Relaxed structures from a DFT study of Mn on Rh's site at the 1/2⟨110⟩ edge dislocation in Rh (Fm-3m)

They can include metastable forms and reference structures, such as a clean host or a free molecule. Learned potentials proposed many of the starting structures, and made any amorphous part.

The defect in the dipole's cell (MnRh743, net moment 1.9 μB), relaxed in PBEsol with the first 504 atoms held:
744
Lattice="41.6992 0 0 0.0692 26.1953 2.3156 0 0 9.2623" pbc="T T T"
Rh 16.78 1.034 0.742
Rh 36.153 1.019 0.745
Rh 14 1.176 0.719
Rh 38.925 1.153 0.724
Rh 0.006 1.285 0.7
Rh 11.214 1.309 0.691
Rh 2.791 1.379 0.671
Rh 5.601 1.407 0.656
Rh 8.422 1.389 0.664
Rh 22.491 7.32 0.716
Rh 25.157 7.276 0.715
Rh 27.825 7.275 0.715
Rh 30.493 7.317 0.715
Rh 19.832 7.403 0.717
Rh 33.156 7.396 0.716
Rh 17.188 7.516 0.725
Rh 35.806 7.503 0.72
Rh 38.43 7.634 0.739
Rh 22.314 0.795 0.788
Rh 19.55 0.901 0.766
Rh 14.578 7.658 0.751
Rh 12.017 7.824 0.811
Rh 41.007 7.792 0.788
Rh 1.848 7.905 0.868
Rh 4.384 7.889 0.949
Rh 9.481 7.899 0.9
Rh 6.939 7.875 0.963
Rh 7.033 3.547 1.344
Rh 12.718 3.399 1.441
Rh 1.308 3.503 1.411
Rh 9.903 3.521 1.391
Rh 4.162 3.551 1.354
Rh 23.738 2.932 1.529
Rh 26.478 2.904 1.532
Rh 29.216 2.93 1.529
Rh 20.998 3.008 1.517
Rh 31.953 3.004 1.519
Rh 18.252 3.119 1.499
Rh 34.696 3.109 1.502
Rh 37.447 3.234 1.481
Rh 15.493 3.253 1.474
Rh 40.213 3.371 1.452
Rh 21.224 9.548 1.485
Rh 23.859 9.484 1.477
Rh 18.597 9.649 1.496
Rh 15.987 9.783 1.515
Rh 37.022 9.764 1.509
Rh 13.395 9.936 1.548
Rh 39.62 9.91 1.537
Rh 18.775 16.253 1.508
Rh 16.181 16.405 1.539
Rh 0.509 10.043 1.577
Rh 3.093 10.103 1.615
Rh 5.663 10.103 1.632
Rh 8.229 10.099 1.623
Rh 10.809 10.058 1.59
Rh 13.569 16.535 1.557
Rh 0.388 16.619 1.567
Rh 10.941 16.633 1.568
Rh 3.026 16.684 1.574
Rh 5.665 16.708 1.577
Rh 8.304 16.691 1.575
Rh 5.607 5.671 1.94
Rh 2.731 5.662 2.002
Rh 8.459 5.662 1.965
Rh 11.401 5.601 2.108
Rh 16.992 5.339 2.244
Rh 35.967 5.327 2.25
Rh 14.24 5.472 2.208
Rh 38.702 5.452 2.223
Rh 41.498 5.583 2.156
Rh 7.062 25.436 2.25
Rh 22.426 5.138 2.272
Rh 25.132 5.09 2.277
Rh 27.836 5.09 2.277
Rh 30.541 5.136 2.273
Rh 19.714 5.225 2.262
Rh 33.25 5.219 2.264
Rh 19.958 11.789 2.258
Rh 17.351 11.916 2.278
Rh 14.754 12.065 2.305
Rh 12.157 12.201 2.336
Rh 40.862 12.181 2.328
Rh 17.592 18.531 2.305
Rh 14.976 18.669 2.328
Rh 1.667 18.846 2.336
Rh 12.33 18.779 2.334
Rh 4.334 18.893 2.336
Rh 7.002 18.897 2.336
Rh 9.669 18.858 2.336
Rh 18.145 25.012 2.33
Rh 15.367 25.154 2.306
Rh 12.598 25.284 2.283
Rh 40.458 25.262 2.287
Rh 1.52 25.368 2.266
Rh 4.286 25.429 2.251
Rh 9.834 25.385 2.261
Rh 1.765 12.274 2.36
Rh 4.365 12.309 2.383
Rh 6.959 12.308 2.386
Rh 9.555 12.281 2.368
Rh 20.931 24.876 2.357
Rh 15.391 1.105 3.046
Rh 37.538 1.086 3.05
Rh 12.607 1.247 3.021
Rh 40.314 1.221 3.028
Rh 1.398 1.339 3
Rh 4.191 1.401 2.976
Rh 7.014 1.404 2.972
Rh 9.82 1.358 2.991
Rh 23.824 7.293 3.031
Rh 26.491 7.27 3.03
Rh 29.16 7.291 3.031
Rh 21.16 7.357 3.032
Rh 31.826 7.352 3.031
Rh 34.484 7.447 3.033
Rh 18.507 7.456 3.035
Rh 15.878 7.583 3.05
Rh 37.122 7.566 3.042
Rh 20.932 0.843 3.093
Rh 23.698 0.76 3.112
Rh 18.166 0.966 3.069
Rh 13.291 7.742 3.093
Rh 39.725 7.71 3.074
Rh 0.58 7.864 3.14
Rh 18.713 14.05 3.051
Rh 16.117 14.2 3.079
Rh 13.514 14.338 3.102
Rh 0.423 14.427 3.116
Rh 10.9 14.44 3.12
Rh 3.044 14.491 3.131
Rh 5.663 14.512 3.139
Rh 8.281 14.496 3.134
Rh 16.527 20.783 3.133
Rh 13.798 20.905 3.111
Rh 0.26 20.987 3.099
Rh 11.084 21.003 3.098
Rh 2.967 21.057 3.092
Rh 5.671 21.086 3.089
Rh 8.376 21.067 3.091
Rh 3.115 7.908 3.229
Rh 10.748 7.88 3.169
Rh 19.302 20.645 3.183
Rh 5.66 7.875 3.282
Rh 8.213 7.888 3.255
Rh 2.727 3.541 3.696
Rh 5.598 3.55 3.658
Rh 8.47 3.543 3.677
Rh 11.318 3.47 3.736
Rh 25.108 2.911 3.847
Rh 27.847 2.91 3.847
Rh 22.369 2.965 3.84
Rh 30.584 2.962 3.841
Rh 19.627 3.06 3.824
Rh 33.324 3.054 3.827
Rh 16.875 3.184 3.803
Rh 36.07 3.17 3.808
Rh 14.108 3.325 3.774
Rh 38.828 3.302 3.783
Rh 41.604 3.441 3.75
Rh 22.541 9.511 3.796
Rh 19.909 9.594 3.805
Rh 17.29 9.713 3.82
Rh 38.323 9.835 3.837
Rh 14.689 9.859 3.846
Rh 17.48 16.331 3.841
Rh 1.567 23.199 3.843
Rh 9.782 23.215 3.841
Rh 4.304 23.256 3.836
Rh 7.043 23.263 3.835
Rh 12.102 10.006 3.884
Rh 40.914 9.983 3.872
Rh 1.802 10.084 3.913
Rh 4.38 10.106 3.942
Rh 6.945 10.101 3.946
Rh 9.517 10.087 3.924
Rh 14.877 16.474 3.865
Rh 12.256 16.589 3.879
Rh 1.706 16.656 3.886
Rh 4.346 16.701 3.892
Rh 6.985 16.704 3.892
Rh 9.623 16.667 3.887
Rh 18.038 22.864 3.904
Rh 15.274 23.003 3.876
Rh 12.524 23.124 3.856
Rh 40.526 23.104 3.858
Rh 9.921 5.642 4.338
Rh 4.181 5.672 4.271
Rh 7.027 5.668 4.258
Rh 1.252 5.631 4.398
Rh 15.623 5.404 4.545
Rh 12.839 5.542 4.488
Rh 40.089 5.519 4.515
Rh 23.779 5.109 4.591
Rh 26.484 5.084 4.593
Rh 29.188 5.107 4.591
Rh 21.071 5.178 4.583
Rh 31.895 5.173 4.585
Rh 18.355 5.279 4.57
Rh 34.607 5.27 4.573
Rh 37.33 5.388 4.554
Rh 21.266 11.741 4.565
Rh 18.653 11.848 4.583
Rh 16.052 11.989 4.606
Rh 13.456 12.138 4.636
Rh 39.562 12.115 4.629
Rh 18.882 18.449 4.597
Rh 16.289 18.604 4.635
Rh 13.655 18.728 4.648
Rh 16.755 25.083 4.633
Rh 13.981 25.221 4.61
Rh 39.076 25.2 4.614
Rh 0.14 25.319 4.592
Rh 11.216 25.34 4.587
Rh 2.901 25.405 4.573
Rh 5.673 25.44 4.565
Rh 8.449 25.417 4.569
Rh 0.464 12.235 4.659
Rh 10.856 12.248 4.668
Rh 3.066 12.298 4.689
Rh 5.662 12.311 4.703
Rh 8.256 12.3 4.695
Rh 0.334 18.808 4.651
Rh 11.001 18.823 4.651
Rh 3 18.874 4.652
Rh 5.669 18.9 4.652
Rh 8.336 18.883 4.652
Rh 19.538 24.941 4.658
Rh 0.006 1.285 5.331
Rh 11.214 1.309 5.322
Rh 2.791 1.379 5.302
Rh 5.601 1.407 5.287
Rh 8.422 1.389 5.295
Rh 22.491 7.32 5.347
Rh 25.157 7.276 5.346
Rh 27.825 7.275 5.346
Rh 30.493 7.317 5.347
Rh 19.832 7.403 5.348
Rh 33.156 7.396 5.347
Rh 20.012 13.984 5.35
Rh 22.314 0.795 5.419
Rh 19.55 0.901 5.397
Rh 16.78 1.034 5.373
Rh 36.153 1.019 5.376
Rh 14 1.176 5.35
Rh 38.925 1.153 5.355
Rh 17.188 7.516 5.356
Rh 35.806 7.503 5.351
Rh 38.43 7.634 5.37
Rh 14.578 7.658 5.382
Rh 12.017 7.824 5.443
Rh 41.007 7.792 5.419
Rh 17.415 14.124 5.381
Rh 14.817 14.272 5.407
Rh 12.208 14.394 5.427
Rh 40.813 14.378 5.423
Rh 1.733 14.465 5.44
Rh 9.59 14.474 5.443
Rh 15.16 20.847 5.436
Rh 1.614 21.026 5.41
Rh 9.729 21.04 5.409
Rh 12.44 20.958 5.419
Rh 4.32 21.077 5.406
Rh 7.023 21.083 5.405
Rh 1.848 7.905 5.5
Rh 9.481 7.899 5.531
Rh 4.354 14.506 5.452
Rh 6.972 14.509 5.454
Rh 17.906 20.715 5.468
Rh 4.384 7.889 5.58
Rh 6.939 7.875 5.594
Rh 1.308 3.503 6.042
Rh 7.033 3.547 5.975
Rh 9.903 3.521 6.022
Rh 4.162 3.551 5.985
Rh 20.998 3.008 6.148
Rh 18.252 3.119 6.13
Rh 34.696 3.109 6.133
Rh 37.447 3.234 6.112
Rh 15.493 3.252 6.105
Rh 12.718 3.399 6.072
Rh 40.213 3.371 6.083
Rh 21.224 9.548 6.116
Rh 23.859 9.484 6.108
Rh 18.597 9.649 6.127
Rh 15.987 9.783 6.147
Rh 37.022 9.764 6.14
Rh 18.775 16.253 6.139
Rh 5.673 23.266 6.15
Rh 23.738 2.932 6.16
Rh 26.478 2.904 6.163
Rh 29.216 2.93 6.161
Rh 31.953 3.004 6.15
Rh 13.395 9.936 6.179
Rh 39.62 9.91 6.169
Rh 0.509 10.043 6.208
Rh 3.093 10.103 6.246
Rh 10.809 10.058 6.221
Rh 16.181 16.405 6.17
Rh 13.569 16.535 6.188
Rh 0.388 16.619 6.198
Rh 10.941 16.633 6.199
Rh 3.026 16.684 6.205
Rh 5.665 16.708 6.208
Rh 8.304 16.691 6.206
Rh 19.427 22.79 6.237
Rh 16.654 22.935 6.205
Rh 13.897 23.066 6.181
Rh 0.198 23.155 6.166
Rh 2.935 23.233 6.154
Rh 8.413 23.245 6.153
Rh 11.152 23.174 6.163
Rh 5.663 10.103 6.263
Rh 8.229 10.099 6.254
Rh 2.731 5.662 6.633
Rh 5.607 5.671 6.571
Rh 8.459 5.662 6.597
Rh 11.401 5.601 6.739
Rh 14.24 5.472 6.839
Rh 41.498 5.583 6.787
Rh 22.426 5.138 6.903
Rh 25.132 5.09 6.908
Rh 27.836 5.09 6.908
Rh 30.541 5.136 6.904
Rh 19.714 5.225 6.893
Rh 33.25 5.219 6.895
Rh 16.992 5.339 6.875
Rh 35.967 5.327 6.881
Rh 38.702 5.452 6.854
Rh 19.958 11.789 6.889
Rh 17.351 11.916 6.909
Rh 14.754 12.065 6.936
Rh 17.592 18.531 6.936
Rh 15.367 25.154 6.937
Rh 12.598 25.284 6.914
Rh 40.458 25.262 6.919
Rh 1.52 25.368 6.897
Rh 4.286 25.429 6.883
Rh 7.062 25.436 6.881
Rh 9.834 25.385 6.892
Rh 12.157 12.201 6.967
Rh 40.862 12.181 6.959
Rh 1.765 12.274 6.991
Rh 4.365 12.309 7.014
Rh 6.959 12.308 7.017
Rh 9.555 12.281 6.999
Rh 14.976 18.669 6.959
Rh 1.667 18.846 6.967
Rh 12.33 18.779 6.965
Rh 4.334 18.893 6.967
Rh 7.002 18.897 6.967
Rh 9.669 18.858 6.967
Rh 20.931 24.876 6.988
Rh 18.145 25.012 6.961
Rh 1.398 1.339 7.631
Rh 4.191 1.401 7.607
Rh 7.014 1.404 7.603
Rh 9.82 1.358 7.622
Rh 20.932 0.843 7.724
Rh 23.698 0.76 7.743
Rh 18.166 0.966 7.7
Rh 15.391 1.105 7.677
Rh 37.538 1.086 7.681
Rh 12.607 1.247 7.652
Rh 40.314 1.221 7.659
Rh 23.824 7.293 7.662
Rh 26.491 7.27 7.661
Rh 29.16 7.291 7.662
Rh 21.16 7.357 7.663
Rh 31.826 7.352 7.662
Rh 34.484 7.447 7.663
Rh 18.507 7.456 7.666
Rh 15.878 7.583 7.681
Rh 37.122 7.566 7.673
Rh 13.291 7.742 7.723
Rh 39.725 7.71 7.705
Rh 18.713 14.05 7.682
Rh 16.117 14.2 7.711
Rh 13.514 14.338 7.733
Rh 0.423 14.427 7.747
Rh 13.798 20.905 7.742
Rh 0.26 20.987 7.73
Rh 11.084 21.003 7.729
Rh 2.967 21.057 7.723
Rh 5.671 21.086 7.721
Rh 8.376 21.067 7.722
Rh 0.58 7.864 7.771
Rh 10.748 7.88 7.8
Rh 10.9 14.44 7.751
Rh 3.044 14.491 7.762
Rh 5.663 14.512 7.77
Rh 8.281 14.496 7.765
Rh 19.302 20.645 7.814
Rh 16.527 20.783 7.764
Rh 3.115 7.909 7.86
Rh 5.66 7.875 7.913
Rh 8.213 7.888 7.885
Rh 2.727 3.541 8.327
Rh 5.598 3.55 8.288
Rh 8.47 3.543 8.308
Rh 16.874 3.183 8.434
Rh 36.07 3.17 8.439
Rh 14.108 3.325 8.405
Rh 38.828 3.302 8.414
Rh 41.604 3.441 8.381
Rh 11.318 3.469 8.366
Rh 22.541 9.511 8.427
Rh 19.909 9.594 8.436
Rh 25.108 2.911 8.478
Rh 27.847 2.91 8.478
Rh 22.369 2.965 8.471
Rh 30.584 2.962 8.472
Rh 19.627 3.06 8.455
Rh 33.324 3.054 8.457
Rh 17.29 9.713 8.451
Rh 38.323 9.835 8.468
Rh 14.689 9.859 8.477
Rh 12.102 10.006 8.515
Rh 40.914 9.983 8.503
Rh 1.802 10.084 8.544
Rh 17.48 16.331 8.471
Rh 14.877 16.474 8.496
Rh 12.256 16.589 8.51
Rh 1.706 16.656 8.517
Rh 4.346 16.701 8.523
Rh 6.985 16.704 8.523
Rh 9.623 16.667 8.518
Rh 18.038 22.864 8.535
Rh 15.274 23.003 8.507
Rh 12.524 23.124 8.487
Rh 40.526 23.104 8.489
Rh 1.567 23.199 8.474
Rh 9.782 23.215 8.472
Rh 4.304 23.256 8.467
Rh 7.043 23.263 8.466
Rh 4.38 10.106 8.573
Rh 6.945 10.101 8.577
Rh 9.517 10.087 8.555
Rh 4.181 5.672 8.902
Rh 7.027 5.668 8.889
Rh 1.251 5.631 9.029
Rh 9.921 5.642 8.969
Rh 12.839 5.542 9.119
Rh 40.089 5.519 9.145
Rh 23.779 5.109 9.221
Rh 26.484 5.084 9.224
Rh 29.188 5.107 9.222
Rh 21.071 5.178 9.214
Rh 31.895 5.173 9.216
Rh 18.355 5.279 9.201
Rh 34.607 5.27 9.204
Rh 15.623 5.404 9.176
Rh 37.33 5.388 9.185
Rh 21.266 11.741 9.196
Rh 18.653 11.848 9.214
Rh 16.052 11.989 9.237
Rh 18.882 18.449 9.228
Rh 13.981 25.221 9.241
Rh 39.076 25.2 9.245
Rh 0.14 25.319 9.223
Rh 11.216 25.34 9.218
Rh 2.901 25.405 9.204
Rh 5.673 25.44 9.196
Rh 8.449 25.417 9.2
Rh 13.456 12.138 9.266
Rh 39.562 12.115 9.259
Rh 0.464 12.235 9.29
Rh 10.856 12.248 9.299
Rh 3.066 12.298 9.32
Rh 5.662 12.311 9.334
Rh 8.256 12.3 9.326
Rh 16.289 18.604 9.266
Rh 13.655 18.728 9.279
Rh 0.334 18.808 9.282
Rh 11.001 18.823 9.282
Rh 3 18.874 9.282
Rh 5.669 18.9 9.283
Rh 8.336 18.883 9.282
Rh 19.538 24.941 9.289
Rh 16.755 25.083 9.264
Rh 20.012 13.984 9.981
Rh 17.415 14.124 10.012
Rh 14.817 14.272 10.038
Rh 1.614 21.026 10.041
Rh 9.729 21.04 10.04
Rh 12.44 20.958 10.05
Rh 4.32 21.078 10.036
Rh 7.023 21.083 10.036
Rh 12.208 14.394 10.057
Rh 40.813 14.378 10.054
Rh 1.733 14.465 10.071
Rh 4.354 14.506 10.083
Rh 6.972 14.509 10.085
Rh 9.59 14.474 10.074
Rh 17.906 20.715 10.099
Rh 15.16 20.847 10.066
Rh 16.654 22.935 10.836
Rh 13.897 23.066 10.812
Rh 0.198 23.155 10.796
Rh 2.935 23.233 10.785
Rh 8.413 23.245 10.784
Rh 11.152 23.174 10.794
Rh 5.673 23.266 10.781
Rh 19.427 22.79 10.867
Rh 25.085 0.737 0.801
Rh 27.862 0.736 0.801
Rh 30.628 0.79 0.788
Rh 33.387 0.892 0.766
Rh 23.948 16.076 1.428
Rh 29.095 16.092 1.433
Rh 26.499 9.464 1.473
Rh 29.138 9.482 1.476
Rh 31.776 9.541 1.483
Rh 34.407 9.638 1.492
Rh 21.364 16.125 1.466
Rh 31.656 16.117 1.476
Rh 34.242 16.249 1.513
Rh 36.841 16.391 1.541
Rh 39.456 16.519 1.558
Rh 25.245 18.297 2.086
Rh 27.838 18.301 2.089
Rh 22.576 11.705 2.241
Rh 25.195 11.666 2.229
Rh 27.813 11.664 2.229
Rh 30.433 11.702 2.24
Rh 22.704 18.274 2.16
Mn 30.329 18.261 2.162
Rh 20.163 18.366 2.248
Rh 33.052 11.778 2.258
Rh 35.663 11.9 2.276
Rh 38.263 12.043 2.299
Rh 32.812 18.361 2.266
Rh 35.427 18.521 2.314
Rh 38.048 18.653 2.332
Rh 40.699 18.763 2.336
Rh 34.918 25 2.33
Rh 37.692 25.135 2.308
Rh 23.721 24.787 2.384
Rh 26.539 24.764 2.395
Rh 29.354 24.781 2.383
Rh 32.135 24.866 2.354
Rh 21.313 13.933 3.017
Rh 23.915 13.877 2.988
Rh 26.511 13.866 2.976
Rh 29.104 13.875 2.989
Rh 31.704 13.926 3.019
Rh 34.305 14.039 3.049
Rh 26.475 0.729 3.118
Rh 29.247 0.756 3.112
Rh 32.008 0.837 3.093
Rh 34.768 0.952 3.07
Rh 36.903 14.184 3.078
Rh 39.507 14.319 3.099
Rh 36.516 20.767 3.132
Rh 39.244 20.887 3.111
Rh 33.754 20.631 3.176
Rh 22.199 20.538 3.32
Rh 30.86 20.473 3.294
Rh 25.108 20.503 3.418
Rh 27.945 20.507 3.416
Rh 25.234 16.075 3.733
Rh 27.802 16.073 3.734
Rh 25.179 9.469 3.79
Rh 27.818 9.467 3.789
Rh 30.457 9.506 3.795
Rh 33.093 9.585 3.803
Rh 35.717 9.698 3.815
Rh 22.657 16.09 3.761
Rh 30.373 16.095 3.752
Rh 20.07 16.181 3.802
Rh 32.954 16.168 3.806
Rh 35.543 16.32 3.842
Rh 38.148 16.458 3.867
Rh 40.77 16.573 3.878
Rh 20.824 22.718 3.94
Rh 32.233 22.704 3.936
Rh 35.016 22.85 3.903
Rh 37.778 22.985 3.877
Rh 23.663 22.631 3.997
Rh 26.531 22.624 4.025
Rh 29.415 22.616 3.989
Rh 23.969 18.278 4.433
Rh 26.527 18.303 4.389
Rh 29.087 18.284 4.395
Rh 23.886 11.68 4.549
Rh 26.504 11.66 4.542
Rh 29.122 11.675 4.548
Rh 21.431 18.301 4.523
Rh 31.605 18.271 4.545
Rh 31.743 11.731 4.564
Rh 34.359 11.836 4.581
Rh 36.964 11.971 4.602
Rh 34.142 18.441 4.607
Rh 36.74 18.589 4.642
Rh 36.306 25.067 4.634
Rh 39.377 18.711 4.65
Rh 22.325 24.824 4.687
Rh 25.125 24.77 4.709
Rh 27.951 24.764 4.707
Rh 30.746 24.815 4.685
Rh 33.525 24.928 4.655
Rh 22.614 13.897 5.317
Rh 25.213 13.866 5.295
Rh 27.806 13.864 5.295
Rh 30.404 13.884 5.322
Rh 25.085 0.738 5.432
Rh 27.861 0.737 5.432
Rh 30.628 0.79 5.42
Rh 33.388 0.893 5.398
Rh 33.006 13.973 5.351
Rh 35.605 14.111 5.38
Rh 38.204 14.254 5.404
Rh 37.884 20.829 5.436
Rh 40.603 20.94 5.42
Rh 32.326 20.567 5.539
Rh 35.143 20.701 5.465
Rh 20.728 20.583 5.553
Rh 23.67 20.512 5.703
Rh 26.527 20.503 5.739
Rh 29.394 20.5 5.698
Rh 26.514 16.072 6.046
Rh 26.498 9.463 6.104
Rh 29.138 9.482 6.107
Rh 31.776 9.541 6.114
Rh 34.407 9.638 6.123
Rh 21.363 16.124 6.097
Rh 23.945 16.075 6.06
Rh 29.082 16.072 6.058
Rh 31.662 16.111 6.104
Rh 34.248 16.243 6.143
Rh 36.843 16.391 6.173
Rh 39.457 16.519 6.189
Rh 33.63 22.779 6.233
Rh 36.399 22.92 6.205
Rh 39.153 23.047 6.182
Rh 25.099 22.624 6.335
Rh 27.973 22.618 6.33
Rh 22.234 22.66 6.283
Rh 30.83 22.65 6.277
Rh 25.239 18.295 6.715
Rh 27.794 18.293 6.711
Rh 22.697 18.273 6.792
Rh 30.332 18.257 6.8
Rh 22.576 11.705 6.872
Rh 25.194 11.665 6.859
Rh 27.812 11.663 6.859
Rh 30.433 11.7 6.871
Rh 33.053 11.778 6.888
Rh 35.663 11.901 6.907
Rh 38.263 12.044 6.931
Rh 20.16 18.365 6.879
Rh 32.866 18.359 6.896
Rh 35.436 18.519 6.946
Rh 37.692 25.135 6.94
Rh 38.056 18.653 6.963
Rh 40.704 18.763 6.967
Rh 23.721 24.788 7.016
Rh 26.54 24.763 7.026
Rh 29.352 24.781 7.015
Rh 32.137 24.868 6.986
Rh 34.918 24.999 6.961
Rh 21.313 13.933 7.648
Rh 23.914 13.876 7.619
Rh 26.508 13.862 7.608
Rh 29.103 13.87 7.621
Rh 26.474 0.73 7.749
Rh 29.247 0.757 7.743
Rh 32.008 0.838 7.725
Rh 34.769 0.954 7.702
Rh 31.706 13.923 7.653
Rh 34.306 14.041 7.682
Rh 36.903 14.184 7.709
Rh 39.507 14.32 7.73
Rh 39.245 20.887 7.743
Rh 33.751 20.635 7.809
Rh 36.519 20.768 7.763
Rh 30.868 20.523 7.938
Rh 22.202 20.538 7.953
Rh 25.112 20.503 8.05
Rh 27.956 20.497 8.047
Rh 25.18 9.471 8.422
Rh 27.818 9.467 8.421
Rh 30.457 9.507 8.425
Rh 33.093 9.585 8.434
Rh 35.716 9.7 8.446
Rh 22.656 16.089 8.392
Rh 25.231 16.073 8.366
Rh 27.795 16.065 8.367
Rh 30.369 16.079 8.394
Rh 20.07 16.181 8.434
Rh 32.952 16.173 8.443
Rh 35.541 16.32 8.478
Rh 38.147 16.458 8.498
Rh 40.77 16.573 8.51
Rh 35.016 22.851 8.534
Rh 37.778 22.985 8.508
Rh 23.664 22.631 8.629
Rh 29.407 22.622 8.624
Rh 20.824 22.718 8.571
Rh 32.234 22.709 8.57
Rh 26.538 22.622 8.656
Rh 26.52 18.3 9.021
Rh 23.966 18.28 9.063
Rh 29.064 18.256 9.064
Rh 23.886 11.681 9.181
Rh 26.505 11.663 9.174
Rh 29.123 11.675 9.18
Rh 31.742 11.731 9.196
Rh 34.358 11.839 9.214
Rh 36.963 11.972 9.234
Rh 21.43 18.302 9.154
Rh 31.574 18.285 9.197
Rh 34.13 18.446 9.242
Rh 36.736 18.589 9.271
Rh 39.375 18.711 9.281
Rh 22.325 24.823 9.318
Rh 25.127 24.769 9.339
Rh 27.951 24.766 9.339
Rh 30.747 24.816 9.318
Rh 33.528 24.931 9.288
Rh 36.306 25.068 9.266
Rh 22.614 13.898 9.948
Rh 25.213 13.868 9.927
Rh 27.804 13.86 9.927
Rh 30.403 13.895 9.952
Rh 33.009 13.967 9.98
Rh 35.605 14.113 10.012
Rh 38.204 14.254 10.036
Rh 35.142 20.701 10.096
Rh 37.883 20.829 10.067
Rh 40.603 20.94 10.051
Rh 20.726 20.583 10.184
Rh 32.333 20.57 10.171
Rh 23.674 20.512 10.335
Rh 29.391 20.474 10.336
Rh 26.535 20.501 10.37
Rh 26.52 16.078 10.678
Rh 36.398 22.92 10.836
Rh 39.153 23.047 10.814
Rh 30.825 22.64 10.911
Rh 22.234 22.659 10.913
Rh 33.628 22.78 10.867
Rh 25.102 22.624 10.964
Rh 27.975 22.619 10.964
